Relaxed structures from a DFT study of these cases:
- a Si dangling bond (backed by three Si, a centre of the Pb family) with added H near the interface of SiO2 on Si0.75Ge0.25(110) strained to Si
- a Si dangling bond (backed by three Si, a centre of the Pb family) near the interface of SiO2 on Si0.75Ge0.25(110) strained to Si

They can include metastable forms and reference structures, such as a clean host or a free molecule. Learned potentials proposed many of the starting structures, and made any amorphous part.

A periodic cell (Ge24H7O73Si128, charge +1), relaxed in r2SCAN:
232
Lattice="10.8886 0 0 0 11.5491 0 -0.1192 0.8476 31.2664" pbc="T T T"
Si 1.501 4.099 0.524
Si 1.485 0.326 0.596
Si 7.924 2.159 0.612
Si 2.856 6.04 0.636
Si 7.961 6.077 0.62
Si 1.457 7.904 0.628
Si 2.717 9.885 0.68
Si 6.626 0.213 0.834
Si 2.892 2.206 0.75
Si 6.678 4.134 0.819
Si 6.708 8.035 0.829
Si 8.069 9.936 0.784
Si 9.486 2.2 2.435
Si 0.009 4.118 2.433
Si -0.002 0.304 2.488
Si 9.49 6.025 2.452
Ge 0.007 7.955 2.547
Si 9.532 9.927 2.6
Si 4.033 6.051 2.658
Si 3.979 9.907 2.67
Si 5.336 0.249 2.762
Si 4.036 2.183 2.768
Ge 5.396 4.121 2.792
Ge 5.391 8.001 2.782
Si 8.148 2.189 4.441
Si 1.228 0.271 4.526
Si 1.275 4.152 4.463
Si 2.648 6.049 4.524
Si 8.192 6.044 4.479
Si 6.769 0.29 4.595
Ge 2.606 2.196 4.626
Si 6.85 4.128 4.642
Si 1.289 7.953 4.583
Ge 2.638 9.906 4.615
Ge 8.171 9.91 4.578
Si 6.818 7.948 4.66
Si 4.1 6.04 6.388
Si 10.851 0.245 6.499
Si 5.459 0.257 6.549
Ge 9.442 2.153 6.461
Si 5.465 4.129 6.544
Ge 10.834 4.137 6.454
Si 9.482 6.089 6.453
Si 10.827 7.996 6.508
Si 4.074 9.904 6.543
Ge 4.068 2.2 6.571
Si 5.428 7.983 6.564
Si 9.487 9.908 6.56
Ge 2.464 6.04 8.114
Ge 8.127 6.063 8.422
Ge 1.341 0.263 8.472
Si 6.783 0.266 8.486
Si 2.719 2.205 8.525
Si 8.123 2.189 8.465
Si 1.272 4.03 8.465
Si 6.776 4.108 8.483
Si 6.75 8.001 8.52
Si 1.273 8.06 8.454
Si 2.753 9.877 8.494
Si 8.142 9.9 8.494
H 3.55 6.167 9.366
Si 9.485 2.182 10.398
Si -0.023 4.088 10.427
Ge 9.533 6.062 10.405
Si 0.008 8.014 10.445
Si 9.511 9.903 10.416
Si -0.029 11.82 10.443
Ge 5.412 11.815 10.45
Si 4.004 2.194 10.48
Ge 5.474 4.068 10.487
Si 5.502 8.05 10.522
Si 4.03 9.867 10.483
Si 4.287 6.088 10.743
Si 8.156 2.177 12.345
Si 2.685 2.182 12.415
Si 1.318 4.086 12.365
Ge 2.648 6.065 12.435
Ge 8.15 6.054 12.408
Si 1.306 8.037 12.421
Si 2.715 9.907 12.437
Ge 8.195 9.92 12.413
Si 1.342 11.806 12.373
Si 6.779 11.834 12.414
Si 6.817 4.08 12.456
Si 6.791 8.014 12.486
Si 4.063 2.17 14.325
Ge 9.534 2.211 14.281
Si 0.016 4.15 14.317
Si 9.542 6.064 14.332
Si 5.428 11.826 14.339
Si 5.436 4.068 14.359
Ge 4.118 6.067 14.387
Si -0.019 7.983 14.378
Si 5.438 8.041 14.421
Si 4.038 9.923 14.41
Si 9.506 9.876 14.404
Ge 0.037 11.785 14.377
Si 1.465 4.098 16.174
Ge 8.088 6.055 16.22
Si 2.789 2.17 16.287
Ge 8.211 2.194 16.296
Si 6.749 4.092 16.298
Si 2.73 6.036 16.306
Si 8.09 9.914 16.282
Si 6.764 11.83 16.271
Ge 1.314 7.977 16.389
Si 6.706 8.022 16.411
Si 2.722 9.924 16.4
Si 1.368 11.851 16.364
Si 0.198 4.198 18.095
Si 9.527 5.944 18.079
Si 4.12 2.181 18.242
Si 9.676 2.328 18.209
Si 4.042 5.996 18.24
Si 9.42 9.971 18.195
Si 5.462 11.801 18.231
Si 5.446 4.111 18.271
Si 10.674 7.977 18.278
Si -0.026 11.813 18.289
Si 5.303 7.948 18.387
Si 4.017 9.974 18.403
H 3.188 2.164 19.408
O 8.627 2.756 19.405
O 8.599 5.508 19.374
O 1.065 4.346 19.502
O 6.456 11.744 19.541
O 6.389 4.111 19.628
O 3.106 6.014 19.59
O 8.533 10.102 19.58
O 0.868 11.582 19.649
O 6.121 7.678 19.808
O 3.138 10.272 19.774
Si 7.97 4.133 19.966
Si 1.921 5.347 20.458
Si 7.435 10.869 20.483
Si 0.286 7.93 20.564
Si 1.79 10.651 20.609
O 1.006 6.547 21.037
O 1.095 9.255 21.03
H 9.846 7.974 21.202
Si 6.119 8.198 21.339
O 6.645 9.729 21.314
O 8.293 4.136 21.52
O 8.101 11.904 21.524
O 2.525 4.516 21.687
O 4.633 8.219 21.998
O 1.996 11.475 21.967
O 7.002 7.222 22.301
O 3.139 2.112 22.606
O 4.982 4.005 22.594
Si 3.388 3.703 22.757
Si 7.723 0.85 23.02
O 6.633 2.033 23.018
Si 8.754 4.615 22.973
O 9.206 6.179 23.03
Si 2.12 0.994 23.174
O 10.003 3.738 23.468
Si 8.114 7.289 23.496
O 0.742 1.707 23.64
Si 6.111 3.432 23.623
Si 4.451 8.345 23.607
O 8.428 8.883 23.667
O 9.064 1.29 23.775
O 7.037 11.183 23.798
O 7.4 4.387 23.853
O 3.206 9.284 23.977
Si 10.243 2.302 24.184
O 4.136 6.87 24.219
O 5.827 8.941 24.238
O 2.957 4.073 24.282
Si 7.236 9.726 24.418
O 2.707 11.784 24.482
H 0.356 9.235 24.819
O 0.785 10.093 24.81
Si 2.384 10.27 24.968
O 5.362 3.284 25.062
O 7.829 6.864 25.055
Si 3.914 3.815 25.573
O 10.149 2.539 25.792
Si 3.628 6.71 25.753
O 2.024 6.971 25.849
O 7.587 9.929 25.983
O 10.303 7.17 26.107
O 9.09 4.893 26.328
O 4.022 5.249 26.329
Si 8.826 6.487 26.278
H 6.691 0.73 26.486
O 3.269 2.699 26.529
O 2.845 10.014 26.506
O 4.39 7.862 26.582
Si 9.471 3.446 26.946
Si 0.816 7.04 26.918
Si 6.763 10.91 26.994
O 5.289 10.314 27.176
Si 4.069 9.291 27.274
O 8.125 2.812 27.603
O 8.162 7.045 27.638
O 1.368 1.316 27.781
Si 2.645 2.287 27.945
O 0.881 5.757 27.872
O 1.011 8.305 27.892
O 10.468 3.588 28.218
O 7.461 10.889 28.456
O 9.854 12.04 28.536
O 2.169 3.628 28.729
O 9.673 9.437 28.694
O 3.728 1.484 28.848
Si 0.788 4.467 28.815
O 3.856 8.906 28.838
O 7.371 4.96 28.925
Si 0.528 12.134 28.946
Si 7.449 3.36 28.969
Si 7.434 6.559 28.984
Si 0.347 9.191 29.046
O 5.928 2.84 29.061
O 5.933 7.168 29.073
O 1.101 10.625 29.126
Si 8.925 10.822 29.08
Si 4.762 7.997 29.829
Si 4.8 2.065 29.904
O 8.303 2.911 30.29
O 8.323 6.984 30.289
O 0.646 1.342 30.38
O 0.537 4.88 30.363
O 0.457 8.523 30.516
O 3.771 6.974 30.61
O 8.869 10.911 30.692
O 5.513 0.903 30.774
H 3.554 10.75 30.817
O 4.008 3.055 30.914
O 5.489 8.997 30.872
H 5.573 5.038 30.98

A periodic cell (Ge24H7O73Si128, charge +1), relaxed in r2SCAN:
232
Lattice="10.8886 0 0 0 11.5491 0 -0.1192 0.8476 31.2664" pbc="T T T"
Si 1.51 4.102 0.529
Si 1.494 0.327 0.597
Si 7.933 2.162 0.615
Si 7.968 6.081 0.618
Si 1.464 7.905 0.635
Si 2.862 6.042 0.662
Si 2.726 9.886 0.682
Si 6.634 0.217 0.836
Si 2.9 2.208 0.753
Si 6.685 4.137 0.819
Si 6.715 8.039 0.826
Si 8.078 9.939 0.788
Si 9.497 2.205 2.436
Si 0.02 4.124 2.44
Si 0.006 0.306 2.487
Si 9.498 6.028 2.451
Ge 0.018 7.954 2.556
Si 9.543 9.927 2.603
Si 4.03 6.053 2.695
Si 3.99 9.907 2.671
Si 5.346 0.251 2.765
Si 4.045 2.184 2.77
Ge 5.401 4.125 2.791
Ge 5.397 7.999 2.776
Si 8.161 2.195 4.442
Si 1.242 0.268 4.52
Si 1.285 4.163 4.474
Si 8.199 6.047 4.478
Si 6.783 0.292 4.597
Ge 2.609 2.2 4.624
Si 6.858 4.131 4.636
Si 2.667 6.049 4.584
Si 1.298 7.947 4.594
Ge 2.647 9.902 4.613
Ge 8.183 9.909 4.58
Si 6.826 7.951 4.652
Ge 9.482 2.163 6.445
Si 10.857 0.239 6.486
Si 5.458 0.257 6.54
Si 5.46 4.138 6.527
Ge -0.022 4.154 6.477
Si 4.09 6.05 6.478
Si 9.492 6.091 6.451
Si 5.434 7.981 6.549
Si 10.851 7.988 6.528
Si 4.077 9.903 6.543
Ge 4.072 2.201 6.567
Si 9.503 9.896 6.561
Si 8.16 2.161 8.439
Si 6.831 4.086 8.415
Ge 2.677 6.055 8.409
Ge 8.133 6.077 8.423
Ge 1.334 0.268 8.458
Si 6.788 0.263 8.47
Si 2.695 2.222 8.502
Si 1.317 4.099 8.473
Si 1.314 8.018 8.46
Si 6.742 8.01 8.504
Si 2.735 9.883 8.483
Si 8.147 9.899 8.487
Si 9.494 2.18 10.39
Si -0.018 4.086 10.408
Ge 9.546 6.065 10.398
Si 3.861 6.388 10.427
Si 0.012 8.027 10.431
Si 9.505 9.904 10.41
Si -0.03 11.817 10.435
Ge 5.424 11.813 10.443
Si 3.956 2.146 10.465
Ge 5.659 3.775 10.457
Si 5.45 8.074 10.476
Si 4.011 9.902 10.467
H 4.876 5.221 10.607
Si 8.18 2.149 12.35
Si 2.669 2.195 12.423
Si 1.303 4.103 12.354
Ge 2.618 6.094 12.417
Ge 8.14 6.059 12.382
Si 1.268 8.056 12.431
Si 2.702 9.914 12.431
Ge 8.166 9.892 12.392
Si 1.331 11.812 12.369
Si 6.776 11.825 12.415
Si 6.851 4.057 12.489
Si 6.737 7.991 12.45
Si 4.053 2.166 14.323
Ge 9.541 2.206 14.29
Si 0.007 4.157 14.312
Ge 4.107 6.074 14.347
Si 9.521 6.066 14.322
Si 5.418 11.824 14.336
Si 5.416 4.067 14.352
Si -0.048 7.992 14.384
Si 5.425 8.043 14.41
Si 4.025 9.924 14.403
Si 9.471 9.874 14.395
Ge 0.026 11.771 14.373
Si 1.455 4.102 16.17
Ge 8.074 6.057 16.214
Si 2.773 2.168 16.281
Ge 8.197 2.196 16.292
Si 6.735 4.096 16.289
Si 2.727 6.036 16.278
Si 8.071 9.916 16.281
Si 6.748 11.833 16.271
Ge 1.302 7.974 16.383
Si 6.69 8.022 16.404
Si 2.713 9.92 16.396
Si 1.356 11.844 16.36
Si 0.187 4.197 18.091
Si 9.516 5.944 18.073
Si 4.105 2.182 18.237
Si 9.664 2.328 18.203
Si 4.03 5.997 18.223
Si 9.409 9.969 18.189
Si 5.448 11.802 18.232
Si 5.433 4.112 18.263
Si 10.665 7.976 18.275
Si -0.038 11.811 18.286
Si 5.291 7.947 18.385
Si 4.006 9.973 18.401
H 3.171 2.17 19.403
O 8.618 2.758 19.402
O 8.587 5.51 19.366
O 1.046 4.34 19.504
O 6.446 11.745 19.539
O 6.379 4.11 19.617
O 3.081 6.011 19.564
O 8.521 10.101 19.574
O 0.856 11.581 19.646
O 6.109 7.676 19.805
O 3.124 10.27 19.77
Si 7.959 4.135 19.961
Si 1.909 5.344 20.45
Si 7.426 10.869 20.48
Si 0.276 7.928 20.562
Si 1.777 10.65 20.606
O 1 6.546 21.034
O 1.081 9.255 21.027
H 9.836 7.969 21.198
Si 6.111 8.197 21.337
O 6.636 9.728 21.309
O 8.278 4.141 21.514
O 8.096 11.902 21.521
O 2.527 4.518 21.675
O 4.626 8.218 21.997
O 1.988 11.474 21.964
O 6.997 7.223 22.298
O 3.132 2.112 22.596
O 4.979 4.002 22.587
Si 3.385 3.702 22.749
Si 7.721 0.849 23.017
O 6.632 2.033 23.013
Si 8.747 4.615 22.968
O 9.201 6.178 23.024
Si 2.116 0.994 23.171
O 9.996 3.735 23.457
Si 8.11 7.289 23.494
O 0.739 1.708 23.638
Si 6.107 3.431 23.618
Si 4.446 8.345 23.607
O 8.422 8.884 23.664
O 9.062 1.286 23.773
O 7.032 11.182 23.795
O 7.395 4.388 23.851
O 3.201 9.284 23.977
Si 10.239 2.303 24.18
O 4.132 6.87 24.217
O 5.822 8.941 24.237
O 2.953 4.071 24.275
Si 7.231 9.726 24.417
O 2.708 11.786 24.478
H 0.355 9.242 24.843
O 0.786 10.099 24.82
Si 2.386 10.273 24.972
O 5.357 3.281 25.056
O 7.829 6.864 25.052
Si 3.91 3.813 25.568
O 10.149 2.544 25.787
Si 3.624 6.707 25.752
O 2.021 6.97 25.849
O 7.583 9.929 25.982
O 10.302 7.172 26.11
O 9.09 4.895 26.328
O 4.018 5.245 26.323
Si 8.824 6.489 26.278
H 6.678 0.724 26.491
O 3.267 2.697 26.524
O 2.854 10.017 26.507
O 4.388 7.858 26.581
Si 9.474 3.449 26.946
Si 0.816 7.042 26.92
Si 6.762 10.906 27
O 5.295 10.299 27.197
Si 4.069 9.282 27.282
O 8.131 2.81 27.605
O 8.156 7.049 27.635
O 1.374 1.316 27.782
Si 2.65 2.288 27.945
O 0.882 5.761 27.877
O 1.015 8.309 27.891
O 10.474 3.59 28.217
O 7.47 10.891 28.456
O 9.862 12.041 28.537
O 2.175 3.632 28.726
O 9.68 9.437 28.702
O 3.735 1.488 28.847
Si 0.793 4.469 28.817
O 3.848 8.888 28.843
O 7.381 4.96 28.922
Si 0.536 12.134 28.948
Si 7.456 3.36 28.97
Si 7.435 6.559 28.985
O 5.934 2.842 29.062
O 5.931 7.16 29.078
Si 0.355 9.192 29.051
O 1.109 10.626 29.129
Si 8.933 10.824 29.084
Si 4.768 7.996 29.838
Si 4.806 2.068 29.905
O 8.31 2.913 30.292
O 8.328 6.986 30.286
O 0.655 1.344 30.38
O 0.547 4.881 30.366
O 0.47 8.521 30.519
O 3.792 6.98 30.647
O 8.876 10.915 30.695
O 5.52 0.907 30.776
H 3.56 10.749 30.817
O 4.013 3.059 30.913
O 5.508 9.01 30.858
H 5.584 5.036 30.976

A periodic cell (Ge24H7O73Si128, net moment 1 μB), relaxed in r2SCAN:
232
Lattice="10.8886 0 0 0 11.5491 0 -0.1192 0.8476 31.2664" pbc="T T T"
Si 1.49 4.096 0.53
Si 1.475 0.321 0.604
Si 7.915 2.154 0.618
Si 2.85 6.033 0.63
Si 7.954 6.071 0.627
Si 1.445 7.895 0.633
Si 2.705 9.877 0.687
Si 6.616 0.208 0.838
Si 2.881 2.202 0.756
Si 6.667 4.128 0.825
Si 6.699 8.028 0.837
Si 8.06 9.929 0.79
Si 9.476 2.195 2.439
Si 0.002 4.112 2.44
Si 10.877 0.298 2.493
Si 9.481 6.019 2.459
Si 4.016 6.045 2.649
Ge 0 7.948 2.553
Si 9.522 9.92 2.606
Si 3.965 9.897 2.675
Si 5.317 0.241 2.759
Si 4.023 2.179 2.771
Ge 5.383 4.118 2.796
Ge 5.378 7.992 2.785
Si 8.127 2.175 4.437
Si 1.221 0.265 4.531
Si 1.268 4.151 4.471
Si 2.649 6.045 4.53
Si 8.181 6.037 4.486
Si 6.747 0.283 4.59
Ge 2.598 2.192 4.634
Si 6.838 4.121 4.646
Si 1.28 7.941 4.59
Ge 2.627 9.897 4.621
Ge 8.152 9.908 4.578
Si 6.806 7.94 4.664
Si 4.087 6.037 6.391
Si 10.837 0.238 6.5
Ge 9.423 2.142 6.45
Ge 10.815 4.119 6.453
Si 9.478 6.083 6.456
Si 10.818 7.995 6.514
Si 4.069 9.895 6.549
Si 5.449 0.251 6.553
Ge 4.064 2.201 6.579
Si 5.46 4.133 6.551
Si 5.423 7.971 6.571
Si 9.474 9.901 6.555
Ge 2.431 6.028 8.066
Si 1.259 4.036 8.435
Ge 8.123 6.062 8.424
Si 1.273 8.043 8.437
Ge 1.342 0.26 8.466
Si 6.785 0.264 8.488
Si 2.707 2.213 8.529
Si 8.118 2.188 8.466
Si 6.771 4.107 8.489
Si 6.747 8.004 8.525
Si 2.745 9.866 8.497
Si 8.144 9.898 8.498
H 3.451 6.11 9.448
Si 9.494 2.188 10.394
Si -0.008 4.088 10.414
Ge 9.547 6.063 10.401
Si 0.026 8.014 10.439
Si 9.524 9.902 10.416
Si -0.024 11.823 10.44
Si 4.013 2.209 10.473
Ge 5.481 4.083 10.5
Si 5.511 8.051 10.531
Si 4.039 9.866 10.474
Ge 5.412 11.821 10.45
Si 4.312 6.104 10.767
Si 8.172 2.182 12.346
Si 2.695 2.192 12.409
Si 1.335 4.104 12.354
Ge 8.158 6.06 12.401
Si 1.323 8.031 12.416
Si 2.723 9.908 12.428
Ge 8.21 9.925 12.417
Si 1.358 11.812 12.366
Si 6.793 11.841 12.41
Si 6.83 4.082 12.451
Ge 2.683 6.071 12.457
Si 6.802 8.025 12.478
Si 4.077 2.18 14.32
Ge 9.556 2.215 14.276
Si 0.032 4.16 14.306
Si 9.555 6.072 14.323
Si 5.439 11.833 14.334
Si 5.449 4.077 14.356
Ge 4.125 6.073 14.409
Si -0.005 7.991 14.371
Si 5.449 8.046 14.415
Si 4.05 9.929 14.403
Si 9.525 9.887 14.403
Ge 0.06 11.79 14.376
Si 1.477 4.107 16.166
Ge 8.101 6.063 16.214
Si 2.804 2.18 16.282
Ge 8.227 2.201 16.29
Si 6.764 4.098 16.292
Si 2.743 6.042 16.329
Si 8.104 9.922 16.279
Si 6.777 11.837 16.266
Ge 1.328 7.983 16.386
Si 6.718 8.031 16.406
Si 2.736 9.93 16.396
Si 1.386 11.859 16.362
Si 0.212 4.205 18.084
Si 9.539 5.949 18.073
Si 4.136 2.19 18.234
Si 9.691 2.335 18.201
Si 9.431 9.981 18.191
Si 5.474 11.807 18.224
Si 5.464 4.119 18.263
Si 4.054 6 18.253
Si 10.683 7.985 18.271
Si -0.01 11.82 18.282
Si 5.315 7.954 18.381
Si 4.029 9.98 18.397
H 3.209 2.172 19.406
O 8.648 2.759 19.409
O 8.621 5.512 19.379
O 1.083 4.36 19.493
O 6.46 11.748 19.544
O 6.406 4.114 19.625
O 3.149 6.006 19.629
O 8.547 10.113 19.582
O 0.878 11.592 19.65
O 6.134 7.685 19.808
O 3.152 10.28 19.775
Si 7.986 4.136 19.96
Si 1.933 5.352 20.459
Si 7.443 10.874 20.479
Si 0.296 7.936 20.552
Si 1.799 10.656 20.601
O 1.02 6.556 21.033
O 1.104 9.261 21.026
H 9.862 7.978 21.205
Si 6.127 8.204 21.335
O 6.658 9.733 21.318
O 8.293 4.136 21.52
O 8.103 11.909 21.527
O 2.505 4.513 21.701
O 4.641 8.226 21.999
O 2 11.475 21.969
O 7.003 7.226 22.305
O 3.136 2.112 22.617
O 4.974 4.008 22.598
Si 3.38 3.704 22.762
Si 7.718 0.852 23.019
O 6.625 2.033 23.022
Si 8.751 4.615 22.971
O 9.206 6.177 23.034
Si 2.115 0.992 23.175
O 9.999 3.738 23.472
Si 8.115 7.289 23.498
O 0.735 1.703 23.642
Si 6.105 3.434 23.623
Si 4.456 8.346 23.606
O 8.431 8.883 23.671
O 9.055 1.292 23.782
O 7.034 11.182 23.798
O 7.396 4.387 23.852
O 3.211 9.287 23.977
Si 10.238 2.302 24.187
O 4.134 6.871 24.217
O 5.829 8.939 24.244
O 2.951 4.075 24.289
Si 7.237 9.726 24.419
O 2.699 11.784 24.486
H 0.363 9.222 24.796
O 0.785 10.083 24.802
Si 2.382 10.268 24.967
O 5.358 3.287 25.065
O 7.825 6.864 25.056
Si 3.911 3.815 25.578
O 10.144 2.539 25.795
Si 3.624 6.711 25.752
O 2.019 6.97 25.848
O 7.591 9.932 25.983
O 10.299 7.165 26.106
O 9.082 4.89 26.328
O 4.02 5.251 26.33
Si 8.82 6.485 26.281
H 6.693 0.731 26.483
O 3.265 2.698 26.532
O 2.84 10.013 26.504
O 4.385 7.864 26.578
Si 0.811 7.037 26.919
Si 9.462 3.444 26.95
Si 6.762 10.912 26.992
O 5.287 10.317 27.158
Si 4.068 9.293 27.272
O 8.117 2.808 27.604
O 8.157 7.043 27.64
O 1.361 1.315 27.78
Si 2.638 2.283 27.948
O 0.876 5.752 27.869
O 1.005 8.303 27.89
O 10.461 3.587 28.219
O 7.455 10.888 28.454
O 9.848 12.037 28.536
O 2.163 3.628 28.725
O 9.667 9.436 28.689
O 3.722 1.479 28.846
Si 0.782 4.465 28.819
O 3.859 8.913 28.834
O 7.362 4.957 28.912
Si 0.522 12.131 28.948
Si 7.437 3.357 28.971
Si 7.425 6.556 28.987
Si 0.339 9.188 29.047
O 5.914 2.84 29.056
O 5.924 7.166 29.064
O 1.095 10.622 29.117
Si 8.919 10.82 29.085
Si 4.755 7.993 29.828
Si 4.791 2.062 29.907
O 8.29 2.909 30.289
O 8.312 6.977 30.29
O 0.642 1.337 30.379
O 0.528 4.878 30.361
O 0.447 8.52 30.513
O 3.751 6.97 30.588
O 8.859 10.905 30.693
O 5.511 0.9 30.767
H 3.538 10.747 30.82
O 3.993 3.05 30.911
O 5.484 8.987 30.872
H 5.571 5.034 30.977

A periodic cell (Ge24H7O73Si128, net moment 1 μB), relaxed in r2SCAN:
232
Lattice="10.8886 0 0 0 11.5491 0 -0.1192 0.8476 31.2664" pbc="T T T"
Si 1.509 4.103 0.537
Si 1.494 0.327 0.608
Si 7.934 2.164 0.624
Si 7.97 6.082 0.626
Si 1.464 7.905 0.642
Si 2.865 6.042 0.66
Si 2.727 9.886 0.693
Si 6.635 0.218 0.844
Si 2.899 2.208 0.762
Si 6.685 4.138 0.827
Si 6.714 8.039 0.837
Si 8.077 9.939 0.797
Si 9.499 2.204 2.443
Si 0.021 4.122 2.446
Si 0.009 0.306 2.497
Si 9.499 6.028 2.456
Ge 0.019 7.955 2.56
Si 9.542 9.928 2.611
Si 4.031 6.054 2.69
Si 3.986 9.911 2.684
Si 5.346 0.252 2.771
Si 4.045 2.186 2.777
Ge 5.403 4.126 2.799
Ge 5.396 8.001 2.787
Si 1.238 0.279 4.536
Si 8.164 2.189 4.451
Si 1.289 4.16 4.478
Si 8.201 6.044 4.483
Si 6.781 0.292 4.605
Ge 2.619 2.202 4.639
Si 6.863 4.126 4.643
Si 2.667 6.052 4.575
Si 1.297 7.95 4.599
Ge 2.644 9.906 4.629
Ge 8.18 9.909 4.587
Si 6.825 7.948 4.665
Si 10.851 0.253 6.507
Ge 9.452 2.178 6.478
Ge -0.026 4.149 6.477
Si 5.48 4.138 6.538
Si 4.095 6.032 6.459
Si 9.5 6.092 6.452
Si 10.852 7.993 6.533
Si 5.463 0.257 6.555
Ge 4.079 2.207 6.587
Si 5.437 7.972 6.566
Si 4.083 9.901 6.556
Si 9.507 9.905 6.562
Ge 2.691 6.006 8.378
Ge 8.137 6.063 8.413
Si 1.336 7.974 8.446
Ge 1.35 0.247 8.471
Si 6.79 0.28 8.493
Si 2.702 2.202 8.527
Si 8.111 2.21 8.474
Si 1.322 4.074 8.46
Si 6.746 4.136 8.502
Si 6.779 8.015 8.507
Si 2.75 9.848 8.499
Si 8.162 9.912 8.492
Ge 5.402 0.305 10.444
Si 9.488 2.193 10.392
Si -0.006 4.086 10.408
Ge 9.546 6.064 10.398
Si 3.877 6.377 10.43
H 2.921 7.644 10.422
Si 0.047 8 10.431
Si 9.53 9.889 10.413
Si -0.031 11.816 10.437
Si 4.006 2.252 10.466
Ge 5.352 4.22 10.456
Si 5.516 8.044 10.481
Si 4.062 9.879 10.467
Si 8.117 2.213 12.311
Si 2.68 2.168 12.399
Si 1.307 4.067 12.368
Si 6.752 4.128 12.401
Ge 8.149 6.055 12.395
Si 1.308 7.996 12.437
Si 2.718 9.873 12.415
Ge 8.18 9.916 12.391
Si 1.35 11.785 12.357
Si 6.775 11.849 12.396
Ge 2.654 6.019 12.454
Si 6.778 8.003 12.453
Si 4.059 2.169 14.31
Ge 9.504 2.225 14.252
Si 0.003 4.149 14.312
Si 5.436 4.065 14.349
Si 9.534 6.067 14.323
Ge 0.017 11.79 14.347
Si 5.424 11.824 14.325
Ge 4.117 6.055 14.383
Si -0.039 7.994 14.37
Si 5.43 8.034 14.399
Si 4.032 9.921 14.392
Si 9.482 9.883 14.392
Si 1.458 4.098 16.165
Ge 8.079 6.052 16.21
Si 2.781 2.169 16.271
Ge 8.206 2.187 16.285
Si 6.747 4.085 16.285
Si 2.723 6.038 16.298
Si 8.075 9.914 16.275
Si 6.75 11.83 16.265
Si 1.35 11.855 16.342
Ge 1.302 7.979 16.376
Si 6.694 8.019 16.394
Si 2.71 9.927 16.381
Si 0.192 4.197 18.084
Si 9.519 5.942 18.069
Si 4.109 2.183 18.228
Si 9.671 2.326 18.194
Si 4.032 5.993 18.23
Si 9.41 9.973 18.183
Si 5.449 11.801 18.222
Si 5.441 4.11 18.252
Si 10.665 7.978 18.267
Si -0.033 11.813 18.273
Si 5.291 7.948 18.371
Si 4.002 9.976 18.386
H 3.18 2.17 19.399
O 8.625 2.753 19.399
O 8.6 5.506 19.374
O 1.054 4.348 19.499
O 6.438 11.741 19.541
O 6.383 4.109 19.614
O 3.114 5.999 19.597
O 8.527 10.107 19.575
O 0.86 11.584 19.639
O 6.109 7.685 19.8
O 3.129 10.267 19.768
Si 7.963 4.129 19.951
Si 1.913 5.346 20.451
Si 0.277 7.931 20.549
Si 7.426 10.87 20.474
Si 1.779 10.65 20.595
O 1.007 6.553 21.029
O 1.079 9.259 21.024
H 9.842 7.969 21.2
Si 6.111 8.2 21.329
O 6.644 9.729 21.316
O 8.274 4.129 21.511
O 8.09 11.905 21.521
O 2.503 4.515 21.691
O 4.629 8.223 21.998
O 1.986 11.473 21.96
O 6.992 7.223 22.298
O 3.126 2.111 22.606
O 4.967 4.004 22.591
Si 3.373 3.702 22.754
Si 7.712 0.849 23.014
O 6.619 2.03 23.016
Si 8.741 4.612 22.96
O 9.196 6.174 23.02
Si 2.107 0.989 23.167
O 9.99 3.735 23.46
Si 8.108 7.287 23.488
O 0.729 1.702 23.636
Si 6.099 3.432 23.616
Si 4.449 8.345 23.605
O 8.423 8.881 23.661
O 9.05 1.29 23.776
O 7.388 4.387 23.846
O 7.029 11.181 23.796
O 3.204 9.283 23.98
Si 10.232 2.302 24.18
O 4.132 6.869 24.217
O 5.823 8.939 24.242
O 2.947 4.071 24.282
Si 7.232 9.724 24.414
O 2.696 11.783 24.477
H 0.361 9.224 24.829
O 0.785 10.085 24.823
O 7.83 6.863 25.05
Si 2.384 10.269 24.972
O 5.354 3.284 25.058
Si 3.908 3.813 25.572
O 10.144 2.543 25.788
Si 3.623 6.709 25.752
O 2.019 6.97 25.848
O 7.591 9.928 25.978
O 10.301 7.17 26.109
O 9.088 4.894 26.329
O 4.016 5.247 26.326
Si 8.823 6.489 26.278
H 6.691 0.724 26.487
O 3.269 2.695 26.528
O 2.855 10.02 26.507
O 4.385 7.859 26.581
Si 9.472 3.449 26.95
Si 0.815 7.042 26.921
Si 6.77 10.904 26.996
O 5.299 10.302 27.18
Si 4.073 9.286 27.28
O 8.13 2.811 27.609
O 8.155 7.05 27.634
O 1.374 1.318 27.787
O 0.881 5.761 27.876
O 1.015 8.31 27.889
Si 2.651 2.288 27.95
O 10.476 3.591 28.216
O 7.474 10.887 28.452
O 9.863 12.04 28.541
O 2.176 3.636 28.723
O 9.683 9.438 28.701
O 3.737 1.489 28.849
Si 0.793 4.471 28.821
O 3.857 8.899 28.841
O 7.381 4.962 28.915
Si 7.454 3.363 28.977
Si 7.434 6.561 28.987
Si 0.537 12.135 28.955
O 5.931 2.847 29.062
O 5.929 7.163 29.071
Si 0.357 9.192 29.053
O 1.111 10.626 29.123
Si 8.934 10.822 29.089
Si 4.769 7.998 29.839
Si 4.806 2.071 29.912
O 8.308 2.917 30.295
O 8.324 6.989 30.287
O 0.657 1.343 30.385
O 0.547 4.881 30.367
O 0.475 8.522 30.517
O 3.783 6.982 30.632
O 8.872 10.912 30.697
O 5.525 0.911 30.776
H 3.558 10.751 30.824
O 4.008 3.061 30.913
O 5.511 9.006 30.861
H 5.593 5.036 30.976
